Relaxed structures from a DFT study of a neutral As atom on Si's site in H-covered Si(001)-2×1, strained by −1.5% in its plane

They can include metastable forms and reference structures, such as a clean host or a free molecule. Learned potentials proposed many of the starting structures, and made any amorphous part.

A slab (AsH48Si223), relaxed in r2SCAN+rVV10 with the first 64 atoms held:
272
Lattice="15.1441 0 0 0 15.1441 0 0 0 32.5" pbc="T T F"
H 1.122 1.893 6
H 2.664 1.893 6
H 4.908 1.893 6
H 6.45 1.893 6
H 8.694 1.893 6
H 10.236 1.893 6
H 12.48 1.893 6
H 14.022 1.893 6
H 1.122 5.679 6
H 2.664 5.679 6
H 4.908 5.679 6
H 6.45 5.679 6
H 8.694 5.679 6
H 10.236 5.679 6
H 12.48 5.679 6
H 14.022 5.679 6
H 1.122 9.465 6
H 2.664 9.465 6
H 4.908 9.465 6
H 6.45 9.465 6
H 8.694 9.465 6
H 10.236 9.465 6
H 12.48 9.465 6
H 14.022 9.465 6
H 1.122 13.251 6
H 2.664 13.251 6
H 4.908 13.251 6
H 6.45 13.251 6
H 8.694 13.251 6
H 10.236 13.251 6
H 12.48 13.251 6
H 14.022 13.251 6
Si 0 1.893 6.98
Si 3.786 1.893 6.98
Si 7.572 1.893 6.98
Si 11.358 1.893 6.98
Si 0 5.679 6.98
Si 3.786 5.679 6.98
Si 7.572 5.679 6.98
Si 11.358 5.679 6.98
Si 0 9.465 6.98
Si 3.786 9.465 6.98
Si 7.572 9.465 6.98
Si 11.358 9.465 6.98
Si 0 13.251 6.98
Si 3.786 13.251 6.98
Si 7.572 13.251 6.98
Si 11.358 13.251 6.98
Si 0 0 8.354
Si 3.786 0 8.354
Si 7.572 0 8.354
Si 11.358 0 8.354
Si 0 3.786 8.354
Si 3.786 3.786 8.354
Si 7.572 3.786 8.354
Si 11.358 3.786 8.354
Si 0 7.572 8.354
Si 3.786 7.572 8.354
Si 7.572 7.572 8.354
Si 11.358 7.572 8.354
Si 0 11.358 8.354
Si 3.786 11.358 8.354
Si 7.572 11.358 8.354
Si 11.358 11.358 8.354
Si 1.893 0 9.723
Si 5.679 0 9.728
Si 9.465 0 9.723
Si 13.251 0 9.728
Si 1.893 3.786 9.723
Si 5.679 3.786 9.728
Si 9.465 3.786 9.723
Si 13.251 3.786 9.728
Si 1.893 7.572 9.723
Si 5.679 7.572 9.728
Si 9.465 7.572 9.723
Si 13.251 7.572 9.728
Si 1.893 11.359 9.723
Si 5.679 11.358 9.728
Si 9.465 11.358 9.723
Si 13.251 11.358 9.728
Si 1.893 1.892 11.094
Si 5.679 1.893 11.105
Si 9.465 1.893 11.094
Si 13.252 1.893 11.105
Si 1.893 5.679 11.094
Si 5.679 5.679 11.104
Si 9.465 5.679 11.094
Si 13.252 5.679 11.104
Si 1.893 9.466 11.094
Si 5.679 9.465 11.105
Si 9.465 9.465 11.094
Si 13.251 9.465 11.105
Si 1.893 13.251 11.095
Si 5.679 13.251 11.105
Si 9.465 13.251 11.095
Si 13.251 13.251 11.105
Si 0.007 1.892 12.474
Si 3.78 1.892 12.474
Si 7.579 1.893 12.474
Si 11.352 1.892 12.473
Si 0.006 5.679 12.474
Si 3.78 5.679 12.474
Si 7.578 5.68 12.473
Si 11.352 5.678 12.473
Si 0.006 9.466 12.474
Si 3.779 9.466 12.474
Si 7.578 9.467 12.473
Si 11.352 9.465 12.473
Si 0.006 13.251 12.474
Si 3.781 13.251 12.474
Si 7.578 13.252 12.474
Si 11.352 13.251 12.474
Si 0.011 0 13.849
Si 3.777 -0.001 13.849
Si 7.583 0 13.848
Si 11.348 0 13.848
Si 0.012 3.785 13.847
Si 3.775 3.785 13.847
Si 7.582 3.787 13.846
Si 11.349 3.785 13.846
Si 0.011 7.573 13.847
Si 3.775 7.573 13.847
Si 7.582 7.573 13.846
Si 11.348 7.572 13.846
Si 0.009 11.359 13.849
Si 3.775 11.358 13.849
Si 7.582 11.359 13.848
Si 11.347 11.358 13.848
Si 1.893 -0.001 15.243
Si 5.681 0 15.203
Si 9.465 -0.001 15.243
Si 13.251 -0.001 15.202
Si 1.894 3.785 15.243
Si 5.679 3.785 15.199
Si 9.465 3.784 15.239
Si 13.252 3.784 15.199
Si 1.893 7.573 15.243
Si 5.679 7.574 15.199
Si 9.465 7.574 15.239
Si 13.251 7.573 15.199
Si 1.893 11.36 15.243
Si 5.679 11.36 15.202
Si 9.465 11.36 15.243
Si 13.249 11.358 15.203
Si 1.894 1.891 16.625
Si 5.678 1.895 16.568
Si 9.466 1.893 16.626
Si 13.253 1.892 16.568
Si 1.893 5.679 16.624
Si 5.674 5.68 16.562
Si 9.465 5.679 16.62
Si 13.256 5.678 16.562
Si 1.893 9.467 16.625
Si 5.677 9.466 16.568
Si 9.465 9.465 16.626
Si 13.252 9.463 16.568
Si 1.893 13.251 16.627
Si 5.678 13.252 16.57
Si 9.465 13.251 16.63
Si 13.252 13.251 16.57
Si 3.817 1.892 17.972
Si 7.544 1.886 17.972
Si 11.388 1.887 17.971
Si 15.115 1.887 17.972
Si 3.817 5.681 17.972
Si 7.539 5.678 17.962
Si 11.391 5.68 17.962
Si 15.114 5.677 17.971
Si 3.815 9.471 17.972
Si 7.542 9.471 17.971
Si 11.387 9.473 17.972
Si 15.114 9.466 17.972
Si 15.113 13.249 17.973
Si 3.817 13.253 17.973
Si 7.54 13.25 17.974
Si 11.39 13.252 17.975
Si 3.831 0.001 19.349
Si 3.828 3.787 19.344
Si 7.507 3.789 19.338
Si 11.427 3.791 19.336
Si 15.104 3.782 19.343
Si 3.826 7.576 19.343
Si 7.503 7.567 19.336
Si 11.423 7.57 19.338
Si 15.103 7.571 19.343
Si 3.831 11.362 19.349
Si 15.099 11.357 19.349
Si 15.1 15.14 19.349
Si 11.408 0 19.352
Si 7.522 11.358 19.352
Si 11.407 11.361 19.352
Si 7.523 15.142 19.352
Si 9.469 3.724 20.58
Si 1.894 3.784 20.633
Si 1.892 7.574 20.633
Si 9.462 7.635 20.58
Si 1.893 11.36 20.632
Si 9.465 11.361 20.628
Si 1.893 15.142 20.632
Si 9.465 15.142 20.628
Si 5.67 3.777 20.811
Si 13.261 3.776 20.81
Si 5.669 7.582 20.81
Si 13.26 7.581 20.811
Si 5.675 11.363 20.815
Si 13.254 11.362 20.815
Si 5.676 15.14 20.815
Si 13.256 15.139 20.815
As 9.465 5.679 21.941
Si 1.893 1.891 21.973
Si 9.467 1.882 21.99
Si 1.893 5.679 21.972
Si 1.893 9.467 21.973
Si 9.463 9.476 21.99
Si 1.893 13.251 21.975
Si 9.465 13.251 21.982
Si 5.67 1.889 22.224
Si 13.262 1.887 22.224
Si 5.665 5.68 22.2
Si 13.266 5.678 22.2
Si 5.669 9.471 22.224
Si 13.26 9.47 22.224
Si 5.675 13.252 22.229
Si 13.256 13.25 22.229
Si 0.107 1.892 23.484
Si 3.679 1.889 23.484
Si 7.664 1.884 23.481
Si 11.27 1.88 23.482
Si 0.102 5.681 23.488
Si 3.684 5.677 23.488
Si 7.642 5.682 23.494
Si 11.289 5.676 23.494
Si 0.107 9.469 23.484
Si 3.679 9.466 23.484
Si 7.661 9.479 23.482
Si 11.266 9.474 23.48
Si 3.682 13.25 23.485
Si 11.26 13.248 23.484
Si 0.105 13.252 23.485
Si 7.67 13.254 23.484
Si 0.694 0 24.73
Si 8.268 -0.001 24.731
Si 0.693 3.785 24.727
Si 3.093 3.782 24.728
Si 8.271 3.778 24.708
Si 10.663 3.773 24.71
Si 0.693 7.576 24.728
Si 3.093 7.573 24.727
Si 8.267 7.586 24.71
Si 10.66 7.581 24.708
Si 0.694 11.361 24.73
Si 3.092 11.358 24.73
Si 8.265 11.364 24.731
Si 10.662 11.359 24.731
Si 3.092 15.141 24.73
Si 10.666 15.138 24.731
H 0.132 0.005 26.113
H 3.654 0 26.113
H 7.707 0.013 26.114
H 11.225 0.003 26.115
H 0.134 3.789 26.112
H 3.652 3.783 26.112
H 7.71 3.842 26.089
H 11.224 3.835 26.092
H 7.707 7.523 26.092
H 11.221 7.516 26.089
H 0.135 7.575 26.112
H 3.652 7.569 26.112
H 11.224 11.345 26.114
H 0.132 11.358 26.113
H 3.655 11.354 26.113
H 7.705 11.355 26.115

A slab (AsH48Si223), relaxed in r2SCAN+rVV10 with the first 64 atoms held:
272
Lattice="15.1441 0 0 0 15.1441 0 0 0 32.5" pbc="T T F"
H 1.122 1.893 6
H 2.664 1.893 6
H 4.908 1.893 6
H 6.45 1.893 6
H 8.694 1.893 6
H 10.236 1.893 6
H 12.48 1.893 6
H 14.022 1.893 6
H 1.122 5.679 6
H 2.664 5.679 6
H 4.908 5.679 6
H 6.45 5.679 6
H 8.694 5.679 6
H 10.236 5.679 6
H 12.48 5.679 6
H 14.022 5.679 6
H 1.122 9.465 6
H 2.664 9.465 6
H 4.908 9.465 6
H 6.45 9.465 6
H 8.694 9.465 6
H 10.236 9.465 6
H 12.48 9.465 6
H 14.022 9.465 6
H 1.122 13.251 6
H 2.664 13.251 6
H 4.908 13.251 6
H 6.45 13.251 6
H 8.694 13.251 6
H 10.236 13.251 6
H 12.48 13.251 6
H 14.022 13.251 6
Si 0 1.893 6.98
Si 3.786 1.893 6.98
Si 7.572 1.893 6.98
Si 11.358 1.893 6.98
Si 0 5.679 6.98
Si 3.786 5.679 6.98
Si 7.572 5.679 6.98
Si 11.358 5.679 6.98
Si 0 9.465 6.98
Si 3.786 9.465 6.98
Si 7.572 9.465 6.98
Si 11.358 9.465 6.98
Si 0 13.251 6.98
Si 3.786 13.251 6.98
Si 7.572 13.251 6.98
Si 11.358 13.251 6.98
Si 0 0 8.354
Si 3.786 0 8.354
Si 7.572 0 8.354
Si 11.358 0 8.354
Si 0 3.786 8.354
Si 3.786 3.786 8.354
Si 7.572 3.786 8.354
Si 11.358 3.786 8.354
Si 0 7.572 8.354
Si 3.786 7.572 8.354
Si 7.572 7.572 8.354
Si 11.358 7.572 8.354
Si 0 11.358 8.354
Si 3.786 11.358 8.354
Si 7.572 11.358 8.354
Si 11.358 11.358 8.354
Si 1.893 0 9.722
Si 5.679 0 9.728
Si 9.465 0 9.722
Si 13.251 0 9.728
Si 1.893 3.786 9.723
Si 5.679 3.785 9.728
Si 9.465 3.786 9.723
Si 13.251 3.786 9.728
Si 1.893 7.572 9.723
Si 5.679 7.572 9.729
Si 9.465 7.572 9.723
Si 13.251 7.572 9.729
Si 1.893 11.359 9.723
Si 5.679 11.359 9.728
Si 9.465 11.358 9.723
Si 13.251 11.358 9.728
Si 1.892 1.893 11.094
Si 5.679 1.893 11.105
Si 9.466 1.892 11.094
Si 13.252 1.893 11.105
Si 1.892 5.679 11.094
Si 5.679 5.679 11.105
Si 9.466 5.679 11.094
Si 13.251 5.679 11.105
Si 1.892 9.465 11.094
Si 5.679 9.466 11.105
Si 9.466 9.465 11.094
Si 13.251 9.465 11.105
Si 1.892 13.252 11.094
Si 5.679 13.252 11.105
Si 9.466 13.251 11.095
Si 13.251 13.251 11.105
Si 0.006 1.894 12.475
Si 3.779 1.892 12.473
Si 7.579 1.892 12.474
Si 11.353 1.892 12.474
Si 0.006 5.679 12.474
Si 3.78 5.678 12.473
Si 7.579 5.679 12.473
Si 11.352 5.678 12.474
Si 0.006 9.466 12.474
Si 3.779 9.466 12.473
Si 7.578 9.466 12.473
Si 11.352 9.465 12.475
Si 0.005 13.252 12.474
Si 3.779 13.252 12.473
Si 7.579 13.253 12.473
Si 11.352 13.25 12.475
Si 0.01 0 13.848
Si 3.775 0 13.848
Si 7.583 0 13.848
Si 11.348 -0.001 13.848
Si 0.011 3.787 13.849
Si 3.775 3.785 13.845
Si 7.585 3.786 13.846
Si 11.349 3.785 13.848
Si 0.01 7.572 13.848
Si 3.774 7.572 13.845
Si 7.584 7.573 13.845
Si 11.348 7.572 13.848
Si 0.009 11.359 13.848
Si 3.773 11.359 13.846
Si 7.584 11.36 13.845
Si 11.347 11.357 13.849
Si 1.892 0.001 15.243
Si 5.679 0 15.199
Si 9.466 0 15.243
Si 13.251 0 15.201
Si 1.895 3.785 15.244
Si 5.68 3.781 15.195
Si 9.466 3.784 15.244
Si 13.252 3.785 15.202
Si 1.894 7.572 15.244
Si 5.679 7.572 15.195
Si 9.464 7.572 15.244
Si 13.251 7.572 15.203
Si 1.892 11.361 15.244
Si 5.678 11.364 15.195
Si 9.463 11.359 15.244
Si 13.251 11.359 15.202
Si 1.891 1.893 16.629
Si 5.679 1.892 16.568
Si 9.468 1.891 16.629
Si 13.252 1.892 16.568
Si 1.889 5.681 16.629
Si 5.679 5.677 16.557
Si 9.472 5.68 16.628
Si 13.252 5.678 16.568
Si 1.886 9.465 16.627
Si 5.679 9.468 16.557
Si 9.469 9.463 16.629
Si 13.251 9.466 16.568
Si 1.89 13.253 16.629
Si 5.679 13.252 16.568
Si 9.467 13.251 16.629
Si 13.251 13.252 16.568
Si 3.818 1.891 17.971
Si 7.542 1.887 17.97
Si 11.392 1.892 17.975
Si 15.111 1.891 17.974
Si 3.824 5.663 17.964
Si 7.536 5.656 17.961
Si 11.392 5.677 17.976
Si 15.112 5.676 17.976
Si 3.822 9.489 17.961
Si 7.534 9.482 17.964
Si 11.391 9.469 17.976
Si 15.11 9.467 17.976
Si 3.816 13.258 17.97
Si 7.54 13.253 17.97
Si 11.391 13.254 17.974
Si 15.11 13.252 17.975
Si 3.831 0.003 19.35
Si 3.827 3.78 19.35
Si 7.532 3.776 19.348
Si 15.094 3.783 19.349
Si 3.777 7.577 19.299
Si 7.582 7.567 19.299
Si 11.408 7.573 19.345
Si 15.094 7.571 19.344
Si 3.826 11.368 19.348
Si 7.531 11.364 19.349
Si 11.408 11.361 19.35
Si 15.093 11.36 19.35
Si 7.527 15.142 19.35
Si 11.408 0.001 19.351
Si 15.095 -0.001 19.351
Si 11.41 3.784 19.35
Si 1.891 0.001 20.63
Si 9.467 -0.001 20.63
Si 1.889 3.782 20.631
Si 9.47 3.78 20.631
Si 1.883 7.574 20.644
Si 9.476 7.57 20.644
Si 1.888 11.364 20.631
Si 9.469 11.363 20.631
Si 5.679 0 20.811
Si 13.251 0 20.822
Si 5.68 3.775 20.803
Si 13.252 3.784 20.821
As 5.679 7.572 20.81
Si 13.251 7.572 20.823
Si 5.678 11.369 20.803
Si 13.25 11.36 20.821
Si 1.892 1.891 21.974
Si 9.467 1.889 21.974
Si 1.888 5.674 21.97
Si 9.472 5.671 21.972
Si 1.886 9.473 21.972
Si 9.47 9.47 21.97
Si 1.891 13.255 21.974
Si 9.466 13.253 21.974
Si 5.68 1.891 22.231
Si 13.252 1.893 22.231
Si 13.252 5.678 22.228
Si 13.25 9.467 22.228
Si 5.678 13.253 22.231
Si 13.251 13.252 22.231
Si 5.681 5.627 22.263
Si 5.677 9.517 22.263
Si 0.104 1.895 23.484
Si 3.684 1.89 23.479
Si 7.676 1.891 23.48
Si 11.255 1.889 23.484
Si 0.103 5.681 23.484
Si 3.669 5.685 23.483
Si 7.693 5.684 23.486
Si 11.258 5.676 23.486
Si 0.1 9.469 23.486
Si 3.665 9.461 23.485
Si 7.689 9.459 23.483
Si 11.255 9.463 23.484
Si 11.254 13.249 23.484
Si 0.103 13.255 23.484
Si 3.682 13.254 23.48
Si 7.675 13.254 23.479
Si 0.695 0.003 24.729
Si 3.093 0 24.728
Si 8.265 0 24.729
Si 0.699 3.789 24.726
Si 3.099 3.782 24.723
Si 8.263 3.781 24.726
Si 10.663 3.782 24.728
Si 0.691 7.575 24.729
Si 3.089 7.572 24.736
Si 8.269 7.572 24.736
Si 10.667 7.57 24.728
Si 0.695 11.362 24.728
Si 3.095 11.364 24.726
Si 8.259 11.363 24.723
Si 10.659 11.356 24.726
Si 10.663 15.142 24.729
H 0.136 0.004 26.114
H 3.659 -0.001 26.11
H 7.699 0.001 26.11
H 0.145 3.797 26.113
H 3.668 3.797 26.103
H 7.694 3.796 26.106
H 11.217 3.786 26.114
H 0.133 7.575 26.113
H 3.662 7.571 26.113
H 7.696 7.574 26.113
H 11.225 7.57 26.113
H 3.664 11.347 26.105
H 7.691 11.347 26.103
H 11.213 11.347 26.113
H 0.141 11.358 26.114
H 11.222 15.141 26.114

A slab (AsH48Si223), relaxed in r2SCAN+rVV10 with the first 64 atoms held:
272
Lattice="15.1441 0 0 0 15.1441 0 0 0 32.5" pbc="T T F"
H 1.122 1.893 6
H 2.664 1.893 6
H 4.908 1.893 6
H 6.45 1.893 6
H 8.694 1.893 6
H 10.236 1.893 6
H 12.48 1.893 6
H 14.022 1.893 6
H 1.122 5.679 6
H 2.664 5.679 6
H 4.908 5.679 6
H 6.45 5.679 6
H 8.694 5.679 6
H 10.236 5.679 6
H 12.48 5.679 6
H 14.022 5.679 6
H 1.122 9.465 6
H 2.664 9.465 6
H 4.908 9.465 6
H 6.45 9.465 6
H 8.694 9.465 6
H 10.236 9.465 6
H 12.48 9.465 6
H 14.022 9.465 6
H 1.122 13.251 6
H 2.664 13.251 6
H 4.908 13.251 6
H 6.45 13.251 6
H 8.694 13.251 6
H 10.236 13.251 6
H 12.48 13.251 6
H 14.022 13.251 6
Si 0 1.893 6.98
Si 3.786 1.893 6.98
Si 7.572 1.893 6.98
Si 11.358 1.893 6.98
Si 0 5.679 6.98
Si 3.786 5.679 6.98
Si 7.572 5.679 6.98
Si 11.358 5.679 6.98
Si 0 9.465 6.98
Si 3.786 9.465 6.98
Si 7.572 9.465 6.98
Si 11.358 9.465 6.98
Si 0 13.251 6.98
Si 3.786 13.251 6.98
Si 7.572 13.251 6.98
Si 11.358 13.251 6.98
Si 0 0 8.354
Si 3.786 0 8.354
Si 7.572 0 8.354
Si 11.358 0 8.354
Si 0 3.786 8.354
Si 3.786 3.786 8.354
Si 7.572 3.786 8.354
Si 11.358 3.786 8.354
Si 0 7.572 8.354
Si 3.786 7.572 8.354
Si 7.572 7.572 8.354
Si 11.358 7.572 8.354
Si 0 11.358 8.354
Si 3.786 11.358 8.354
Si 7.572 11.358 8.354
Si 11.358 11.358 8.354
Si 1.893 0 9.723
Si 5.679 0 9.728
Si 9.465 0 9.723
Si 13.251 0 9.728
Si 1.893 3.786 9.723
Si 5.679 3.786 9.728
Si 9.465 3.786 9.723
Si 13.251 3.785 9.728
Si 1.893 7.572 9.723
Si 5.679 7.572 9.728
Si 9.465 7.572 9.723
Si 13.251 7.572 9.728
Si 1.893 11.358 9.723
Si 5.679 11.359 9.728
Si 9.465 11.359 9.723
Si 13.251 11.358 9.728
Si 1.893 1.894 11.095
Si 5.679 1.893 11.105
Si 9.465 1.893 11.095
Si 13.252 1.892 11.105
Si 1.893 5.679 11.095
Si 5.679 5.679 11.105
Si 9.465 5.679 11.094
Si 13.252 5.679 11.105
Si 1.893 9.465 11.095
Si 5.678 9.465 11.105
Si 9.465 9.465 11.094
Si 13.252 9.465 11.105
Si 1.893 13.251 11.095
Si 5.678 13.252 11.105
Si 9.465 13.251 11.095
Si 13.251 13.251 11.105
Si 0.006 1.893 12.475
Si 3.78 1.894 12.475
Si 7.578 1.893 12.474
Si 11.353 1.892 12.473
Si 0.006 5.679 12.474
Si 3.78 5.679 12.474
Si 7.579 5.679 12.472
Si 11.352 5.678 12.473
Si 0.006 9.465 12.474
Si 3.78 9.465 12.474
Si 7.578 9.467 12.473
Si 11.352 9.465 12.473
Si 0.006 13.251 12.475
Si 3.78 13.251 12.475
Si 7.577 13.253 12.473
Si 11.352 13.251 12.474
Si 0.011 0 13.848
Si 3.775 0 13.847
Si 7.582 0.001 13.848
Si 11.348 -0.001 13.847
Si 0.011 3.787 13.849
Si 3.776 3.787 13.849
Si 7.583 3.787 13.846
Si 11.349 3.785 13.846
Si 0.012 7.572 13.847
Si 3.775 7.572 13.847
Si 7.582 7.573 13.844
Si 11.349 7.572 13.844
Si 0.01 11.357 13.849
Si 3.775 11.358 13.849
Si 7.581 11.359 13.846
Si 11.347 11.358 13.846
Si 1.893 0 15.244
Si 5.678 0.001 15.2
Si 9.465 0 15.242
Si 13.252 0 15.2
Si 1.894 3.785 15.244
Si 5.682 3.786 15.202
Si 9.466 3.781 15.24
Si 13.251 3.784 15.202
Si 1.893 7.572 15.245
Si 5.68 7.572 15.2
Si 9.465 7.572 15.238
Si 13.25 7.572 15.2
Si 1.893 11.36 15.244
Si 5.68 11.36 15.202
Si 9.464 11.363 15.24
Si 13.249 11.358 15.202
Si 1.893 1.892 16.628
Si 5.677 1.893 16.568
Si 9.466 1.892 16.629
Si 13.254 1.891 16.568
Si 1.894 5.678 16.627
Si 5.676 5.682 16.568
Si 9.466 5.678 16.62
Si 13.257 5.681 16.567
Si 1.892 9.466 16.627
Si 5.673 9.463 16.567
Si 9.464 9.466 16.619
Si 13.255 9.462 16.568
Si 1.893 13.252 16.628
Si 5.676 13.253 16.568
Si 9.465 13.252 16.629
Si 13.253 13.252 16.568
Si 3.817 1.893 17.973
Si 7.54 1.887 17.97
Si 11.392 1.889 17.97
Si 15.114 1.889 17.973
Si 3.817 5.678 17.974
Si 7.546 5.662 17.966
Si 11.387 5.663 17.965
Si 15.115 5.674 17.974
Si 3.815 9.471 17.974
Si 7.543 9.482 17.965
Si 11.384 9.483 17.966
Si 15.114 9.466 17.975
Si 3.816 13.255 17.973
Si 7.539 13.255 17.97
Si 11.39 13.257 17.97
Si 15.113 13.251 17.973
Si 3.831 0.002 19.35
Si 3.83 3.785 19.348
Si 7.516 3.777 19.348
Si 11.416 3.78 19.348
Si 15.102 3.781 19.348
Si 3.829 7.575 19.342
Si 7.467 7.572 19.312
Si 11.463 7.572 19.312
Si 15.101 7.57 19.342
Si 3.829 11.363 19.348
Si 7.514 11.365 19.348
Si 11.414 11.368 19.348
Si 15.1 11.359 19.348
Si 15.099 15.142 19.35
Si 7.523 -0.001 19.351
Si 11.408 0.001 19.351
Si 1.893 0 20.632
Si 9.465 0 20.628
Si 1.894 3.784 20.634
Si 9.466 3.774 20.61
Si 1.893 7.572 20.638
As 9.465 7.572 20.625
Si 1.892 11.36 20.634
Si 9.464 11.37 20.61
Si 5.676 0 20.816
Si 13.254 0 20.816
Si 5.673 3.781 20.816
Si 13.258 3.78 20.817
Si 5.665 7.574 20.83
Si 13.266 7.571 20.83
Si 5.672 11.364 20.817
Si 13.257 11.363 20.816
Si 1.894 1.891 21.975
Si 9.466 1.893 21.979
Si 9.467 5.631 22
Si 1.894 5.677 21.974
Si 1.892 9.468 21.974
Si 9.463 9.514 22
Si 1.892 13.253 21.975
Si 9.465 13.251 21.979
Si 5.675 1.891 22.228
Si 13.257 1.89 22.228
Si 5.666 5.673 22.223
Si 13.266 5.672 22.225
Si 5.665 9.473 22.225
Si 13.265 9.471 22.223
Si 5.673 13.255 22.228
Si 13.256 13.254 22.228
Si 0.106 1.893 23.484
Si 3.682 1.89 23.484
Si 7.67 1.893 23.48
Si 11.261 1.889 23.48
Si 0.11 5.679 23.488
Si 3.679 5.677 23.488
Si 7.657 5.69 23.478
Si 11.275 5.684 23.481
Si 0.108 9.467 23.488
Si 3.676 9.465 23.488
Si 7.656 9.46 23.481
Si 11.273 9.455 23.477
Si 0.104 13.254 23.484
Si 3.68 13.251 23.484
Si 7.67 13.255 23.48
Si 11.26 13.251 23.48
Si 0.694 0.001 24.73
Si 3.092 -0.001 24.73
Si 8.266 0.002 24.726
Si 0.695 3.784 24.73
Si 3.094 3.782 24.73
Si 8.266 3.791 24.712
Si 10.664 3.786 24.713
Si 0.694 7.573 24.731
Si 3.092 7.571 24.731
Si 8.267 7.574 24.723
Si 10.664 7.57 24.723
Si 0.692 11.363 24.73
Si 3.091 11.36 24.73
Si 8.266 11.358 24.713
Si 10.664 11.353 24.712
Si 10.664 15.142 24.726
H 0.132 0.004 26.113
H 7.705 0.002 26.109
H 0.134 3.788 26.113
H 3.656 3.784 26.113
H 7.708 3.825 26.096
H 11.221 3.814 26.097
H 0.132 7.574 26.114
H 3.654 7.571 26.114
H 7.703 7.575 26.105
H 11.227 7.57 26.105
H 7.709 11.329 26.098
H 11.222 11.319 26.096
H 0.13 11.36 26.113
H 3.653 11.356 26.113
H 3.654 15.141 26.113
H 11.225 15.142 26.109
